Relaxed crystal structures

RbKSe3 (Cmc21), relaxed in r2SCAN+rVV10:
{"group": "Cmc2_1", "cell": {"a": 7.79, "b": 10.437, "c": 7.712}, "sites": [["Rb", "4a", 0, 0.0752, 0], ["K", "4a", 0, 0.4008, 0.2173], ["Se", "4a", 0, 0.2899, 0.6595], ["Se", "8b", 0.2377, 0.3366, 0.8448]]}

BaZrSe3 (Cmc21), relaxed in r2SCAN+rVV10:
{"group": "Cmc2_1", "cell": {"a": 7.163, "b": 12.407, "c": 6.363}, "sites": [["Zr", "4a", 0, 0.0165, 0], ["Ba", "4a", 0, 0.3355, 0.2477], ["Se", "4a", 0, 0.1739, 0.7339], ["Se", "8b", 0.2407, 0.4131, 0.7577]]}

BaSiSe3 (Cmc21), relaxed in r2SCAN+rVV10:
{"group": "Cmc2_1", "cell": {"a": 7.128, "b": 13.061, "c": 6.038}, "sites": [["Si", "4a", 0, 0.0715, 0], ["Ba", "4a", 0, 0.3601, 0.1172], ["Se", "4a", 0, 0.0964, 0.6148], ["Se", "8b", 0.2297, 0.3577, 0.6041]]}

BaGeSe3 (Cmc21), relaxed in r2SCAN+rVV10:
{"group": "Cmc2_1", "cell": {"a": 7.226, "b": 13.073, "c": 6.101}, "sites": [["Ge", "4a", 0, 0.0711, 0], ["Ba", "4a", 0, 0.3599, 0.1239], ["Se", "4a", 0, 0.1034, 0.6094], ["Se", "8b", 0.2218, 0.3583, 0.6102]]}

BaGeSe3 (P21), no spin, relaxed in r2SCAN+rVV10:
{"group": "P2_1", "cell": {"a": 7.39, "b": 6.101, "c": 7.078, "beta": 112.03}, "sites": [["Ge", "2a", 0.1419, 0, 0.0798], ["Ba", "2a", 0.7189, 0.1131, 0.3413], ["Se", "2a", 0.1891, 0.6059, 0.1059], ["Se", "2a", 0.2247, 0.0986, 0.4211], ["Se", "2a", 0.3361, 0.1088, 0.9094]]}

KLiSe3 (Cmc21), relaxed in r2SCAN+rVV10:
{"group": "Cmc2_1", "cell": {"a": 7.284, "b": 10.661, "c": 6.528}, "sites": [["Li", "4a", 0, 0.0852, 0], ["K", "4a", 0, 0.3865, 0.2161], ["Se", "4a", 0, 0.2795, 0.6879], ["Se", "8b", 0.2769, 0.3765, 0.817]]}

KNaSe3 (Cmc21), relaxed in r2SCAN+rVV10:
{"group": "Cmc2_1", "cell": {"a": 7.593, "b": 9.614, "c": 7.415}, "sites": [["K", "4a", 0, 0.0769, 0], ["Na", "4a", 0, 0.3974, 0.2168], ["Se", "4a", 0, 0.2962, 0.6442], ["Se", "8b", 0.2422, 0.3368, 0.8443]]}

Na2Se3 (Cmc21), relaxed in r2SCAN+rVV10:
{"group": "Cmc2_1", "cell": {"a": 7.367, "b": 9.39, "c": 6.97}, "sites": [["Na", "4a", 0, 0.0928, 0], ["Na", "4a", 0, 0.3956, 0.2191], ["Se", "4a", 0, 0.2925, 0.645], ["Se", "8b", 0.2524, 0.3542, 0.8486]]}
